Relaxed structures: P63mc AlN(10-10) on P-3c1 Mg4Ta2O9(0001)

3 cells of AlN(10-10) on 2 of Mg4Ta2O9(0001), with [0001] along [11-20]; the film is strained by +3.3% and −4.4% in the plane and +0.6% along its normal. The learned potential PET-MAD placed the film on the substrate, for up to three pairs of terminations. DFT then relaxed up to 6 Å on each side of the interface, with the rest of the substrate held and the rest of the film rigid, and the same atoms of each slab alone.

The strained slab of P63mc AlN(10-10) alone (42 Al and 42 N atoms), relaxed in r2SCAN+rVV10:
84
Lattice="5.1353 0 0 0 8.8946 0 0 0 30.24" pbc="T T F"
N 4.655 2.933 6.578
N 4.655 5.898 6.578
N 4.655 8.863 6.578
Al 1.259 2.933 6.796
Al 1.259 5.898 6.796
Al 1.259 8.863 6.796
Al 4.003 1.45 7.379
Al 4.003 4.415 7.379
Al 4.003 7.38 7.379
N 2.084 1.45 7.462
N 2.084 4.415 7.462
N 2.084 7.38 7.462
N 4.621 1.451 9.24
N 4.621 4.416 9.24
N 4.621 7.381 9.24
Al 1.388 1.451 9.287
Al 1.388 4.416 9.287
Al 1.388 7.38 9.287
N 2.058 2.933 10.184
Al 3.982 2.933 10.16
N 2.058 5.898 10.184
Al 3.982 5.898 10.16
N 2.057 8.863 10.184
Al 3.982 8.863 10.16
N 4.62 2.934 11.945
N 4.62 5.899 11.945
N 4.62 8.864 11.945
Al 1.401 2.933 11.958
Al 1.401 5.898 11.958
Al 1.401 8.863 11.958
N 2.051 1.451 12.89
Al 3.968 1.452 12.877
N 2.051 4.416 12.89
Al 3.968 4.416 12.877
N 2.051 7.381 12.89
Al 3.968 7.381 12.877
N 4.62 1.452 14.647
N 4.62 4.417 14.647
N 4.62 7.381 14.647
Al 1.401 1.451 14.66
Al 1.401 4.415 14.66
Al 1.401 7.38 14.66
N 2.051 2.933 15.592
Al 3.968 2.934 15.579
N 2.051 5.898 15.592
Al 3.968 5.899 15.579
N 2.051 8.863 15.592
Al 3.968 8.864 15.579
N 4.62 2.934 17.349
N 4.62 5.899 17.349
N 4.62 8.864 17.349
Al 1.401 2.933 17.362
Al 1.401 5.898 17.362
Al 1.401 8.863 17.362
N 2.051 1.451 18.294
Al 3.968 1.452 18.281
N 2.051 4.416 18.294
Al 3.968 4.416 18.281
N 2.051 7.381 18.294
Al 3.968 7.381 18.281
Al 1.412 1.45 20.07
N 4.627 1.451 20.055
Al 1.412 4.415 20.07
N 4.627 4.415 20.055
Al 1.412 7.38 20.07
N 4.627 7.38 20.055
Al 3.951 2.933 20.941
Al 3.951 5.898 20.941
Al 3.951 8.863 20.941
N 2.053 2.933 20.987
N 2.053 5.897 20.987
N 2.053 8.862 20.987
Al 1.436 2.933 22.845
N 4.653 2.932 22.774
Al 1.436 5.897 22.845
N 4.653 5.897 22.774
Al 1.436 8.862 22.845
N 4.653 8.862 22.774
Al 3.831 1.451 23.436
Al 3.831 4.415 23.436
Al 3.831 7.38 23.436
N 2.09 1.449 23.642
N 2.09 4.414 23.642
N 2.09 7.379 23.642
